Relaxed point defects in HgIr2S4 (Fd-3m)

Each is one defect in a periodic cell, named by the atoms that it adds and removes. Nearby atoms may have rearranged, and its site needn't be the most stable one. Unless it was free, the lattice is the bulk crystal's, which may come from another functional.

One S vacancy (Hg8Ir16S31, charge +2), loosely relaxed in r2SCAN+rVV10:
55
Lattice="0 0 10.2025 0 -10.2025 0 10.2025 0 0" pbc="T T T"
Ir 5.114 -10.199 0.003
Ir 7.645 -7.644 0.018
Ir 0.011 -5.096 0.001
Ir 2.563 -2.563 0.026
S 7.467 -10.013 0.189
S 5.267 -7.84 0.184
S 2.373 -4.95 0.185
S 0.198 -2.746 0.197
Hg 1.099 -9.098 1.102
Hg 6.388 -3.832 1.29
S 7.403 -7.853 2.348
S 5.267 -10.017 2.361
S 0.199 -4.939 2.36
S 2.355 -2.792 2.354
Ir 7.645 -10.182 2.558
Ir 5.099 -7.65 2.551
Ir 2.567 -5.106 2.558
Ir 0.019 -2.563 2.56
S 4.884 -5.322 2.745
S 7.852 -2.356 2.753
S 10.004 -0.203 2.771
Hg 8.901 -6.336 3.865
Hg 3.849 -1.326 3.853
S 4.885 -7.456 4.88
S 2.738 -5.31 4.892
S 10.022 -2.357 4.923
S 7.844 -0.176 4.923
Ir 0.011 -10.199 5.105
Ir 2.567 -7.643 5.094
Ir 5.1 -5.104 5.096
Ir 7.66 -2.543 5.107
S 2.373 -10.016 5.251
S 0.199 -7.84 5.262
S 7.461 -4.896 5.307
S 5.306 -2.744 5.31
Hg 6.388 -8.911 6.369
Hg 1.291 -3.83 6.371
S 2.354 -7.846 7.407
S 0.199 -10.003 7.455
S 5.306 -4.893 7.456
S 7.467 -2.733 7.466
Ir 2.564 -10.174 7.637
Ir 0.019 -7.64 7.639
Ir 7.659 -5.092 7.66
Ir 5.105 -2.54 7.663
S 7.851 -7.447 7.843
S 10.021 -5.277 7.843
S 4.928 -0.173 7.839
S 2.751 -2.342 7.859
Hg 3.848 -6.349 8.875
Hg 8.934 -1.28 8.92
S 10.005 -7.43 9.998
S 7.844 -5.278 10.027
S 4.927 -2.362 10.029
S 2.769 -0.2 10.001

One S vacancy (Hg8Ir16S31, charge -2, atomic moments summing to 1.6 μB), loosely relaxed in r2SCAN+rVV10:
55
Lattice="0 0 10.2025 0 -10.2025 0 10.2025 0 0" pbc="T T T"
S 5.294 -7.87 0.149
S 7.464 -10.026 0.175
S 2.336 -4.919 0.155
S 0.183 -2.744 0.177
Hg 6.34 -3.855 1.282
Hg 2.241 -7.999 2.202
S 5.294 -10.052 2.331
S 7.453 -7.862 2.339
S 0.153 -4.914 2.334
S 2.346 -2.764 2.337
Ir 5.061 -7.703 2.498
Ir 2.499 -5.168 2.507
Ir 0.001 -2.538 2.535
Ir 7.666 -0.004 2.536
S 4.829 -5.372 2.694
S 7.847 -2.361 2.719
S 10.079 -0.13 2.689
Hg 8.926 -6.41 3.791
Hg 3.784 -1.284 3.791
S 4.829 -7.506 4.829
S 2.693 -5.361 4.84
S 10.002 -2.372 4.886
S 7.826 -0.202 4.889
Ir 2.499 -7.694 5.033
Ir 5.061 -5.142 5.059
Ir 7.635 -2.571 5.077
Ir 10.175 -0.026 5.084
S 2.336 -10.046 5.282
S 0.153 -7.866 5.286
S 7.435 -4.941 5.26
S 5.268 -2.77 5.263
Hg 6.339 -8.918 6.345
Hg 1.288 -3.853 6.348
S 2.346 -7.864 7.437
S 5.268 -4.938 7.43
S 7.445 -2.759 7.441
S 0.183 -10.025 7.457
Ir 7.635 -5.122 7.631
Ir 5.079 -2.572 7.629
Ir 0.001 -7.667 7.663
Ir 2.542 -0.003 7.663
S 7.846 -7.481 7.84
S 10.002 -5.316 7.829
S 2.72 -2.356 7.845
S 4.891 -0.207 7.829
Hg 3.784 -6.41 8.917
Hg 8.934 -1.27 8.932
S 7.826 -5.312 9.999
S 4.891 -2.372 9.994
S 10.08 -7.512 10.07
S 2.692 -0.124 10.077
Ir 7.666 -7.666 10.197
Ir 10.175 -5.117 10.175
Ir 2.541 -2.538 10.198
Ir 5.089 -0.026 10.175

One S vacancy (Hg8Ir16S31, charge -1, atomic moments summing to 0.8 μB), loosely relaxed in r2SCAN+rVV10:
55
Lattice="0 0 10.2025 0 -10.2025 0 10.2025 0 0" pbc="T T T"
S 7.458 -10.025 0.176
S 5.278 -7.876 0.15
S 2.341 -4.947 0.165
S 0.18 -2.756 0.177
Hg 6.361 -3.855 1.273
Hg 2.17 -7.996 2.204
S 5.278 -10.05 2.325
S 7.426 -7.862 2.339
S 0.146 -4.926 2.341
S 2.352 -2.801 2.337
Ir 5.012 -7.703 2.498
Ir 2.499 -5.146 2.549
Ir 0.012 -2.547 2.537
Ir 7.657 -0.003 2.536
S 4.838 -5.362 2.699
S 7.854 -2.358 2.716
S 10.076 -0.134 2.68
Hg 8.899 -6.414 3.788
Hg 3.813 -1.293 3.804
S 4.838 -7.502 4.839
S 2.701 -5.329 4.872
S 10.004 -2.365 4.884
S 7.835 -0.2 4.887
Ir 2.499 -7.652 5.053
Ir 5.069 -5.141 5.061
Ir 7.64 -2.568 5.075
Ir 10.184 -0.02 5.071
S 2.341 -10.035 5.254
S 0.147 -7.86 5.276
S 7.443 -4.936 5.265
S 5.277 -2.775 5.27
Hg 6.361 -8.928 6.346
Hg 1.261 -3.831 6.37
S 0.179 -10.023 7.445
S 2.352 -7.864 7.398
S 5.277 -4.93 7.427
S 7.456 -2.761 7.441
Ir 7.639 -5.126 7.632
Ir 5.09 -2.567 7.633
Ir 2.539 -0.004 7.642
Ir 0.012 -7.663 7.654
S 7.854 -7.485 7.843
S 10.004 -5.316 7.836
S 2.729 -2.355 7.846
S 4.891 -0.203 7.822
Hg 3.813 -6.397 8.907
Hg 8.939 -1.265 8.936
S 7.834 -5.313 10
S 4.892 -2.379 9.997
S 10.076 -7.521 10.068
S 2.686 -0.144 10.057
Ir 7.657 -7.664 10.199
Ir 10.183 -5.13 10.181
Ir 2.541 -2.559 10.198
Ir 5.08 -0.032 10.169

One S vacancy (Hg8Ir16S31, charge -3, atomic moments summing to 0.9 μB), loosely relaxed in r2SCAN+rVV10:
55
Lattice="0 0 10.2025 0 -10.2025 0 10.2025 0 0" pbc="T T T"
Ir 7.663 -7.669 0.001
S 5.298 -7.882 0.145
S 7.463 -10.026 0.174
S 2.334 -4.922 0.169
S 0.181 -2.746 0.174
Hg 6.328 -3.862 1.295
Hg 2.255 -7.979 2.222
S 5.297 -10.056 2.319
S 7.445 -7.853 2.349
S 0.153 -4.888 2.343
S 2.355 -2.767 2.329
Ir 7.662 -10.201 2.532
Ir 5.038 -7.725 2.476
Ir 2.487 -5.153 2.533
Ir 0.012 -2.518 2.529
S 4.815 -5.389 2.688
S 7.855 -2.353 2.713
S 10.082 -0.11 2.684
Hg 8.962 -6.435 3.766
Hg 3.779 -1.272 3.79
S 4.815 -7.514 4.812
S 2.702 -5.35 4.851
S 10 -2.36 4.876
S 7.826 -0.196 4.887
Ir 2.488 -7.667 5.048
Ir 5.074 -5.153 5.048
Ir 7.635 -2.569 5.068
Ir 10.176 -0.014 5.08
S 2.334 -10.031 5.279
S 0.154 -7.858 5.312
S 7.454 -4.948 5.253
S 5.268 -2.78 5.256
Hg 6.328 -8.905 6.338
Hg 1.271 -3.848 6.353
S 2.355 -7.872 7.433
S 5.268 -4.944 7.421
S 7.448 -2.769 7.433
S 0.181 -10.026 7.456
Ir 7.635 -5.133 7.632
Ir 5.085 -2.577 7.623
Ir 0.012 -7.671 7.682
Ir 2.537 -0.009 7.668
S 7.855 -7.489 7.848
S 10 -5.324 7.842
S 2.725 -2.36 7.841
S 4.885 -0.214 7.822
Hg 3.779 -6.412 8.928
Hg 8.932 -1.274 8.927
S 7.826 -5.313 10.005
S 4.885 -2.379 9.986
S 10.083 -7.518 10.09
S 2.687 -0.127 10.073
Ir 10.176 -5.122 10.187
Ir 2.537 -2.532 10.193
Ir 5.09 -0.035 10.167

One Hg vacancy (Hg7Ir16S32, charge -2), loosely relaxed in r2SCAN+rVV10:
55
Lattice="0 0 10.2025 0 -10.2025 0 10.2025 0 0" pbc="T T T"
S 7.466 -10.014 0.187
S 5.296 -7.846 0.189
S 2.362 -4.915 0.187
S 0.194 -2.745 0.189
Hg 6.381 -3.83 1.265
S 5.295 -10.011 2.353
S 7.466 -7.849 2.352
S 0.196 -4.915 2.352
S 2.362 -2.745 2.353
Ir 5.086 -7.652 2.548
Ir 2.555 -5.126 2.546
Ir 0.003 -2.534 2.547
Ir 7.675 -0.005 2.548
S 2.69 -7.52 2.68
S 4.904 -5.305 2.736
S 7.857 -2.353 2.734
S 10.071 -0.141 2.68
Hg 8.958 -6.408 3.792
Hg 3.792 -1.24 3.788
S 4.904 -7.466 4.895
S 2.74 -5.304 4.896
S 10.016 -2.352 4.895
S 7.855 -0.189 4.897
Ir 2.555 -7.654 5.075
Ir 5.103 -5.105 5.097
Ir 7.654 -2.551 5.096
Ir 0.002 -0.003 5.075
S 2.363 -10.013 5.286
S 0.197 -7.848 5.285
S 7.471 -4.919 5.281
S 5.287 -2.738 5.283
Hg 6.381 -8.936 6.37
Hg 1.284 -3.83 6.369
S 0.195 -10.012 7.455
S 2.36 -7.846 7.455
S 5.288 -4.918 7.464
S 7.469 -2.738 7.462
Ir 7.656 -5.104 7.648
Ir 0.001 -7.653 7.666
Ir 5.101 -2.551 7.65
Ir 2.553 -0.001 7.671
S 7.856 -7.465 7.848
S 10.017 -5.305 7.849
S 2.74 -2.349 7.851
S 4.901 -0.19 7.851
Hg 3.791 -6.413 8.96
Hg 8.964 -1.24 8.96
S 7.853 -5.305 10.011
S 4.9 -2.349 10.011
S 10.072 -7.52 10.06
S 2.681 -0.132 10.069
Ir 7.676 -7.654 10.196
Ir 0.001 -5.126 10.197
Ir 2.552 -2.53 10.198
Ir 5.081 -0.001 10.198

One Hg vacancy (Hg7Ir16S32, charge -1, atomic moments summing to 0.9 μB), loosely relaxed in r2SCAN+rVV10:
55
Lattice="0 0 10.2025 0 -10.2025 0 10.2025 0 0" pbc="T T T"
Ir 0.009 -5.131 0.003
S 7.462 -10.023 0.178
S 5.3 -7.846 0.191
S 2.367 -4.914 0.194
S 0.191 -2.745 0.182
Hg 6.374 -3.833 1.261
S 2.367 -2.743 2.35
S 5.3 -10.01 2.355
S 7.464 -7.846 2.354
S 0.196 -4.912 2.358
Ir 5.085 -7.652 2.549
Ir 0.007 -2.528 2.541
Ir 7.686 -0.004 2.536
Ir 2.547 -5.127 2.556
S 2.695 -7.524 2.677
S 4.899 -5.306 2.736
S 7.854 -2.355 2.73
S 10.065 -0.142 2.683
Hg 8.941 -6.4 3.801
Hg 3.804 -1.246 3.795
S 4.899 -7.464 4.896
S 2.744 -5.296 4.905
S 10.019 -2.35 4.894
S 7.857 -0.187 4.893
Ir 0.01 -10.197 5.069
Ir 2.547 -7.645 5.073
Ir 5.106 -5.105 5.096
Ir 7.659 -2.551 5.093
S 2.367 -10.006 5.286
S 0.196 -7.842 5.288
S 7.471 -4.917 5.284
S 5.292 -2.739 5.284
Hg 6.374 -8.939 6.368
Hg 1.282 -3.83 6.371
S 0.191 -10.018 7.455
S 2.367 -7.85 7.457
S 5.292 -4.917 7.461
S 7.467 -2.742 7.458
Ir 0.007 -7.659 7.673
Ir 7.658 -5.108 7.65
Ir 5.102 -2.55 7.65
Ir 2.543 -0.008 7.679
S 7.854 -7.47 7.845
S 2.743 -2.355 7.844
S 10.019 -5.306 7.851
S 4.895 -0.191 7.852
Hg 8.945 -1.254 8.946
Hg 3.804 -6.406 8.955
S 7.857 -5.308 10.014
S 4.895 -2.349 10.009
S 10.066 -7.517 10.059
S 2.68 -0.12 10.08
Ir 7.685 -7.664 10.196
Ir 2.543 -2.521 10.192
Ir 5.077 -0.001 10.199

One interstitial S atom (Hg8Ir16S33, charge -2), loosely relaxed in r2SCAN+rVV10:
57
Lattice="0 0 10.2025 0 -10.2025 0 10.2025 0 0" pbc="T T T"
Ir 7.64 -7.696 0.009
S 2.386 -4.988 0.063
S 0.238 -2.818 0.067
S 7.468 -10.036 0.181
S 5.278 -7.849 0.177
Hg 6.466 -3.79 1.182
Hg 1.387 -8.914 1.295
S 2.407 -2.689 2.182
S 5.306 -10.012 2.34
S 0.289 -4.897 2.303
S 7.474 -7.848 2.37
Ir 2.663 -5.008 2.442
Ir 0.051 -2.55 2.412
Ir 7.674 -0.013 2.53
Ir 5.102 -7.641 2.552
S 5.014 -5.281 2.629
S 7.907 -2.372 2.68
S 10.045 -0.207 2.682
S 2.737 -7.366 2.806
Hg 9.124 -6.387 3.817
Hg 3.874 -1.349 3.774
S 2.993 -4.434 4.649
S 10.13 -2.465 4.751
S 4.84 -7.366 4.913
S 7.89 -0.247 4.879
Ir 5.198 -5.01 4.98
Ir 7.78 -2.602 5.036
Ir 0.035 -0.123 5.045
S 2.414 -10.145 5.233
Ir 2.481 -7.747 5.166
S 5.465 -2.69 5.238
S 0.146 -8.02 5.326
S 7.58 -4.991 5.262
S 1.88 -5.624 5.77
Hg 6.35 -8.908 6.259
Hg 0.527 -3.163 7.121
S 0.226 -10.181 7.419
S 5.343 -4.898 7.355
S 7.575 -2.817 7.407
S 2.322 -8.022 7.499
Ir 7.683 -5.195 7.638
Ir 5.235 -2.55 7.594
Ir 2.602 -0.124 7.612
Ir 10.167 -7.827 7.684
S 2.899 -2.464 7.724
S 7.818 -7.556 7.845
S 4.967 -0.207 7.805
S 9.982 -5.485 7.866
Hg 3.829 -6.386 8.721
Hg 8.905 -1.316 8.94
S 4.968 -2.373 9.941
S 10.007 -7.557 10.033
S 7.855 -5.35 9.995
S 2.77 -0.244 9.959
Ir 2.611 -2.6 10.07
Ir 0.012 -5.197 10.164
Ir 5.12 -0.014 10.176

One interstitial S atom (Hg8Ir16S33, charge -1, atomic moments summing to 0.8 μB), loosely relaxed in r2SCAN+rVV10:
57
Lattice="0 0 10.2025 0 -10.2025 0 10.2025 0 0" pbc="T T T"
S 2.379 -4.98 0.069
S 0.23 -2.808 0.105
S 7.485 -10.053 0.164
S 5.292 -7.863 0.171
Hg 6.459 -3.785 1.188
Hg 1.383 -8.905 1.299
S 2.414 -2.697 2.208
S 5.315 -10.017 2.327
S 0.291 -4.912 2.328
S 7.478 -7.863 2.353
Ir 2.668 -5.021 2.445
Ir 5.109 -7.648 2.541
Ir 0.061 -2.563 2.455
Ir 7.678 -0.022 2.524
S 5.02 -5.289 2.624
S 7.904 -2.378 2.691
S 10.047 -0.207 2.69
S 2.747 -7.379 2.793
Hg 9.067 -6.403 3.796
Hg 3.882 -1.317 3.766
S 3.008 -4.444 4.637
S 10.078 -2.421 4.797
S 4.852 -7.377 4.901
S 7.873 -0.229 4.878
Ir 5.203 -5.02 4.974
Ir 7.747 -2.587 5.049
Ir 2.498 -7.765 5.147
Ir 0.022 -0.096 5.057
S 2.406 -10.151 5.243
S 5.438 -2.697 5.235
S 0.155 -7.996 5.306
S 7.577 -4.98 5.27
S 1.906 -5.659 5.744
Hg 6.348 -8.904 6.263
Hg 0.746 -3.377 6.902
S 0.218 -10.136 7.426
S 5.318 -4.913 7.352
S 7.541 -2.808 7.416
S 2.343 -7.997 7.49
Ir 7.659 -5.18 7.647
Ir 5.193 -2.564 7.588
Ir 2.588 -0.097 7.626
Ir 10.186 -7.774 7.667
S 7.825 -7.542 7.836
S 2.851 -2.421 7.772
S 4.956 -0.208 7.799
S 9.949 -5.426 7.9
Hg 3.851 -6.402 8.779
Hg 8.937 -1.338 8.912
S 4.956 -2.378 9.947
S 10.013 -7.542 10.027
S 7.841 -5.351 10.01
S 2.771 -0.229 9.977
Ir 2.597 -2.587 10.101
Ir 7.649 -7.702 10.198
Ir 0.003 -5.181 10.189
Ir 5.126 -0.023 10.166

One interstitial Ir atom (Hg8Ir17S32, charge +3), relaxed in r2SCAN+rVV10:
57
Lattice="0 0 10.2025 0 -10.2025 0 10.2025 0 0" pbc="T T T"
Ir 5.088 -10.189 0.003
S 7.453 -10.031 0.184
S 5.261 -7.832 0.177
S 2.264 -4.928 0.17
S 0.112 -2.751 0.168
Hg 1.227 -8.895 1.248
Hg 6.973 -3.809 1.297
Ir 4.33 -3.73 1.368
S 7.439 -7.834 2.333
S 0.113 -4.928 2.346
S 5.314 -9.986 2.353
S 2.504 -2.669 2.433
Ir 7.675 -10.186 2.548
Ir 5.074 -7.643 2.528
Ir 0.041 -2.567 2.528
Ir 2.459 -5.122 2.588
S 2.707 -7.48 2.74
S 10.047 -0.182 2.733
S 4.863 -5.34 2.828
S 7.952 -2.274 2.825
Hg 8.889 -6.432 3.868
Hg 3.965 -1.114 3.984
S 4.893 -7.467 4.913
S 10.048 -2.363 4.915
S 7.856 -0.177 4.92
S 2.706 -5.289 4.952
Ir 2.532 -7.653 5.095
Ir 5.088 -5.095 5.111
Ir 7.675 -2.55 5.114
Ir 0.006 -0.005 5.092
S 2.348 -9.998 5.304
S 0.181 -7.853 5.285
S 7.453 -4.914 5.27
S 5.314 -2.744 5.316
Hg 6.362 -8.946 6.354
Hg 1.227 -3.85 6.405
S 0.181 -10.017 7.447
S 2.334 -7.85 7.451
S 5.261 -4.922 7.468
S 7.439 -2.764 7.466
Ir 10.178 -7.667 7.635
Ir 7.618 -5.123 7.618
Ir 2.532 -0.004 7.649
Ir 5.074 -2.571 7.659
S 7.816 -7.492 7.808
S 9.979 -5.315 7.821
S 2.706 -2.359 7.821
S 4.893 -0.185 7.833
Hg 3.783 -6.394 8.907
Hg 8.889 -1.228 8.868
S 7.825 -5.372 9.929
S 9.979 -7.478 9.986
S 4.864 -2.27 9.962
S 2.705 -0.146 10.013
Ir 7.619 -7.683 10.176
Ir 10.135 -5.121 10.179
Ir 2.458 -2.511 10.179

One interstitial Ir atom (Hg8Ir17S32, charge +1), loosely relaxed in r2SCAN+rVV10:
57
Lattice="0 0 10.2025 0 -10.2025 0 10.2025 0 0" pbc="T T T"
S 7.453 -10.039 0.175
S 5.3 -7.836 0.16
S 2.322 -4.941 0.151
S 0.142 -2.769 0.164
Hg 7 -3.863 1.22
Hg 1.254 -8.95 1.251
Ir 4.414 -3.717 1.374
S 5.288 -10.001 2.332
S 7.465 -7.838 2.32
S 0.14 -4.928 2.321
S 2.298 -2.734 2.359
Ir 7.646 -10.184 2.539
Ir 5.105 -7.654 2.512
Ir 2.499 -5.134 2.55
Ir 10.183 -2.542 2.551
S 2.727 -7.498 2.715
S 10.009 -0.189 2.73
S 4.872 -5.34 2.804
S 7.871 -2.295 2.797
Hg 8.919 -6.4 3.825
Hg 3.87 -1.301 3.79
S 4.91 -7.485 4.891
S 2.718 -5.312 4.919
S 10.009 -2.361 4.903
S 7.84 -0.181 4.909
Ir 2.553 -7.676 5.072
Ir 5.091 -5.115 5.099
Ir 7.648 -2.55 5.112
Ir 0.001 -0.01 5.081
S 2.368 -10.038 5.256
S 0.199 -7.863 5.256
S 7.454 -4.915 5.254
S 5.289 -2.763 5.289
Hg 6.364 -8.947 6.349
Hg 1.254 -3.839 6.346
S 0.198 -10.036 7.431
S 2.365 -7.865 7.425
S 5.297 -4.931 7.459
S 7.466 -2.775 7.457
Ir 0.007 -7.685 7.606
Ir 7.659 -5.141 7.597
Ir 5.106 -2.579 7.635
Ir 2.552 -0.016 7.618
S 7.85 -7.507 7.79
S 10.025 -5.333 7.785
S 2.728 -2.373 7.797
S 4.91 -0.2 7.813
Hg 3.818 -6.39 8.906
Hg 8.919 -1.267 8.894
S 7.908 -5.393 9.9
S 10.028 -7.507 9.959
S 4.875 -2.289 9.951
S 2.718 -0.174 9.981
Ir 0.004 -5.153 10.14
Ir 5.09 -10.196 10.185
Ir 7.662 -7.696 10.158
Ir 2.5 -2.543 10.161

One interstitial Ir atom (Hg8Ir17S32, charge +2, atomic moments summing to 0.9 μB), loosely relaxed in r2SCAN+rVV10:
57
Lattice="0 0 10.2025 0 -10.2025 0 10.2025 0 0" pbc="T T T"
S 7.449 -10.024 0.194
S 5.274 -7.823 0.184
S 2.287 -4.936 0.163
S 0.131 -2.749 0.186
Hg 1.233 -8.921 1.26
Hg 6.991 -3.826 1.272
Ir 4.376 -3.723 1.376
S 5.287 -9.989 2.35
S 7.45 -7.827 2.341
S 0.131 -4.913 2.348
S 2.38 -2.698 2.399
Ir 5.087 -7.647 2.536
Ir 7.644 -10.177 2.56
Ir 2.486 -5.125 2.568
Ir 10.199 -2.539 2.56
S 2.713 -7.484 2.737
S 10.015 -0.174 2.748
S 4.866 -5.336 2.831
S 7.902 -2.273 2.824
Hg 8.906 -6.399 3.854
Hg 3.891 -1.201 3.897
S 4.894 -7.469 4.917
S 2.708 -5.293 4.939
S 10.015 -2.35 4.925
S 7.839 -0.169 4.931
Ir 10.198 -10.199 5.101
Ir 2.534 -7.657 5.094
Ir 5.086 -5.097 5.118
Ir 7.645 -2.541 5.122
S 2.348 -10.008 5.295
S 0.18 -7.848 5.286
S 7.449 -4.906 5.278
S 5.288 -2.745 5.314
Hg 6.361 -8.933 6.368
Hg 1.233 -3.839 6.38
S 2.345 -7.85 7.448
S 0.18 -10.016 7.452
S 5.273 -4.917 7.475
S 7.45 -2.756 7.471
Ir 10.193 -7.665 7.639
Ir 7.632 -5.117 7.623
Ir 2.534 -0.002 7.647
Ir 5.087 -2.566 7.658
S 7.832 -7.486 7.812
S 9.995 -5.313 7.816
S 2.713 -2.359 7.815
S 4.893 -0.183 7.829
Hg 3.797 -6.393 8.908
Hg 8.906 -1.244 8.902
S 7.863 -5.372 9.929
S 9.995 -7.484 9.99
S 4.866 -2.265 9.967
S 2.708 -0.16 10.01
Ir 5.086 -10.18 10.2
Ir 7.633 -7.679 10.181
Ir 10.168 -5.127 10.172
Ir 2.486 -2.532 10.174

S in place of one Ir atom (Hg8Ir15S33, charge -1), loosely relaxed in r2SCAN+rVV10:
56
Lattice="0 0 10.2025 0 -10.2025 0 10.2025 0 0" pbc="T T T"
Ir 2.534 -2.573 0.008
Ir 5.085 -0.006 0.035
S 7.446 -10.009 0.192
S 5.278 -7.837 0.17
S 2.343 -4.942 0.189
S 0.172 -2.752 0.183
Hg 1.245 -8.938 1.254
Hg 6.351 -3.858 1.309
S 0.178 -4.939 2.35
S 2.336 -2.802 2.345
S 5.282 -10.064 2.364
S 7.446 -7.845 2.354
Ir 5.082 -7.716 2.528
Ir 10.198 -2.573 2.545
Ir 7.653 -10.201 2.552
Ir 2.543 -5.155 2.556
S 2.72 -7.514 2.731
S 4.904 -5.385 2.738
S 10.019 -0.207 2.733
S 7.839 -2.353 2.759
Hg 3.763 -1.414 3.795
Hg 8.871 -6.351 3.879
S 4.82 -8.085 4.815
S 2.721 -5.385 4.914
S 10.048 -2.38 4.901
S 7.92 -0.142 4.904
S 5.027 -5.028 5.036
Ir 2.53 -7.721 5.091
Ir 7.684 -2.474 5.122
Ir 0.024 -0.007 5.093
S 2.348 -10.062 5.298
S 0.168 -7.842 5.291
S 7.445 -4.805 5.26
S 5.453 -1.902 5.477
Hg 6.423 -9.013 6.429
Hg 1.313 -3.847 6.363
S 0.183 -10.008 7.454
S 2.35 -7.845 7.455
S 5.249 -4.802 7.456
S 7.475 -2.708 7.486
Ir 10.185 -7.647 7.646
Ir 7.609 -5.067 7.621
Ir 2.54 -10.199 7.668
Ir 5.11 -2.475 7.707
S 7.821 -7.436 7.829
S 9.978 -5.286 7.826
S 2.747 -2.351 7.855
S 4.893 -0.141 7.931
Hg 3.867 -6.343 8.892
Hg 8.931 -1.248 8.945
S 9.994 -7.462 10.003
S 7.821 -5.281 9.99
S 2.723 -0.204 10.037
S 4.892 -2.382 10.068
Ir 7.636 -7.646 10.189
Ir 10.183 -5.107 10.19

S in place of one Ir atom (Hg8Ir15S33, charge -3), loosely relaxed in r2SCAN+rVV10:
56
Lattice="0 0 10.2025 0 -10.2025 0 10.2025 0 0" pbc="T T T"
Ir 2.618 -2.511 0.006
S 5.323 -7.755 0.131
S 2.447 -4.89 0.14
S 7.474 -9.972 0.157
S 0.257 -2.753 0.161
Hg 6.227 -4.011 1.172
Hg 1.253 -8.934 1.25
S 5.307 -9.98 2.318
S 7.504 -7.817 2.344
S 0.226 -4.942 2.292
S 2.414 -2.742 2.377
Ir 5.122 -7.629 2.502
Ir 2.582 -5.123 2.51
Ir 0.028 -2.586 2.51
Ir 7.664 -0.01 2.51
S 2.767 -7.482 2.644
S 7.835 -2.408 2.678
S 10.016 -0.232 2.703
S 4.923 -5.27 2.787
Hg 8.917 -6.223 3.926
Hg 4.023 -1.3 3.912
S 4.846 -7.496 4.817
S 2.344 -5.45 4.799
S 10.034 -2.419 4.865
S 7.849 -0.23 4.868
Ir 2.487 -7.766 4.981
Ir 7.668 -2.58 5.069
Ir 10.191 -0.07 5.057
S 2.354 -10.115 5.248
S 0.137 -7.929 5.21
S 7.395 -4.932 5.315
S 5.344 -2.738 5.359
Hg 6.286 -8.908 6.177
S 3.92 -5.16 6.412
Hg 1.323 -3.74 6.466
S 2.293 -7.935 7.337
S 0.171 -10.061 7.416
S 7.558 -2.7 7.427
Ir 10.187 -7.694 7.571
Ir 2.54 -0.016 7.619
Ir 7.723 -5.06 7.658
Ir 5.213 -2.422 7.716
S 7.816 -7.443 7.786
S 10.084 -5.327 7.78
S 4.911 -0.079 7.805
S 2.843 -2.313 7.877
S 5.488 -4.692 8.097
Hg 3.698 -6.486 8.817
Hg 8.953 -1.274 8.959
S 10.045 -7.473 9.942
S 7.956 -5.267 9.997
S 2.753 -0.144 9.993
Ir 0.081 -5.113 10.147
S 4.974 -2.233 10.053
Ir 5.115 -10.111 10.173
Ir 7.69 -7.618 10.161

S in place of one Ir atom (Hg8Ir15S33, charge -2, atomic moments summing to 0.8 μB), loosely relaxed in r2SCAN+rVV10:
56
Lattice="0 0 10.2025 0 -10.2025 0 10.2025 0 0" pbc="T T T"
Ir 2.611 -2.514 0.001
S 2.42 -4.887 0.128
S 7.484 -9.981 0.167
S 5.338 -7.789 0.158
S 0.247 -2.739 0.158
Hg 1.246 -8.942 1.241
Hg 6.277 -3.973 1.244
S 5.317 -9.99 2.335
S 7.509 -7.818 2.348
S 0.21 -4.934 2.282
S 2.408 -2.751 2.368
Ir 5.128 -7.631 2.52
Ir 2.567 -5.133 2.492
Ir 0.03 -2.578 2.51
Ir 7.674 -0.006 2.519
S 2.771 -7.497 2.639
S 7.845 -2.395 2.687
S 10.023 -0.223 2.713
S 4.913 -5.276 2.775
Hg 8.936 -6.242 3.912
Hg 3.985 -1.306 3.891
S 4.848 -7.508 4.839
S 2.335 -5.454 4.755
S 10.029 -2.407 4.861
S 7.853 -0.223 4.878
Ir 2.498 -7.749 4.982
Ir 7.664 -2.579 5.069
Ir 0 -0.061 5.069
S 0.147 -7.924 5.221
S 2.366 -10.102 5.264
S 7.418 -4.932 5.285
S 5.338 -2.718 5.361
Hg 6.312 -8.907 6.209
S 3.864 -5.14 6.386
Hg 1.291 -3.708 6.457
S 0.19 -10.048 7.427
S 2.321 -7.903 7.355
S 7.559 -2.708 7.426
Ir 10.2 -7.682 7.582
Ir 7.699 -5.07 7.635
Ir 2.558 0 7.637
Ir 5.214 -2.452 7.714
S 7.827 -7.452 7.786
S 10.063 -5.316 7.779
S 4.929 -0.096 7.825
S 5.441 -4.734 7.883
S 2.839 -2.306 7.875
Hg 3.723 -6.51 8.915
Hg 8.956 -1.259 8.95
S 10.043 -7.458 9.949
S 7.916 -5.266 9.989
S 2.764 -0.152 10.005
Ir 0.055 -5.098 10.141
S 4.975 -2.27 10.06
Ir 5.125 -10.137 10.189
Ir 7.692 -7.626 10.163

Hg in place of one S atom (Hg9Ir16S31, charge +2), loosely relaxed in r2SCAN+rVV10:
56
Lattice="0 0 10.2025 0 -10.2025 0 10.2025 0 0" pbc="T T T"
Ir 5.087 -10.179 0.02
Ir 7.61 -7.623 0.027
Ir 10.2 -5.089 0.025
Ir 2.549 -2.567 0.014
S 7.432 -9.988 0.216
S 5.244 -7.815 0.212
S 2.364 -4.932 0.213
S 0.184 -2.747 0.217
Hg 0.819 -9.38 0.822
Hg 6.38 -3.801 1.292
S 5.243 -9.992 2.385
Hg 2.366 -7.783 2.42
S 7.397 -7.828 2.371
S 0.181 -4.927 2.391
S 2.348 -2.766 2.365
Ir 7.609 -10.172 2.583
Ir 5.073 -7.612 2.593
Ir 2.558 -5.089 2.597
Ir 0.004 -2.561 2.584
S 4.901 -5.267 2.774
S 7.83 -2.344 2.771
S 9.946 -0.222 2.77
Hg 8.86 -6.33 3.873
Hg 3.839 -1.303 3.874
S 4.902 -7.425 4.937
S 2.743 -5.263 4.941
S 10.006 -2.337 4.942
S 7.831 -0.162 4.943
Ir 10.199 -10.174 5.11
Ir 2.559 -7.607 5.113
Ir 5.102 -5.074 5.124
Ir 7.647 -2.522 5.126
S 2.364 -9.991 5.272
S 0.182 -7.809 5.278
S 7.457 -4.875 5.33
S 5.296 -2.72 5.332
Hg 6.38 -8.91 6.401
Hg 1.26 -3.804 6.398
S 2.347 -7.834 7.436
S 0.184 -9.989 7.453
S 5.296 -4.874 7.479
S 7.469 -2.712 7.487
Ir 2.549 -10.184 7.639
Ir 0.003 -7.623 7.645
Ir 7.647 -5.071 7.684
Ir 5.11 -2.522 7.685
S 2.748 -2.352 7.847
S 7.829 -7.428 7.855
S 10.006 -5.263 7.863
S 4.911 -0.166 7.854
Hg 3.84 -6.328 8.899
Hg 8.921 -1.249 8.953
S 9.947 -7.43 9.983
S 7.831 -5.261 10.043
S 4.911 -2.345 10.04
S 2.748 -0.231 9.973
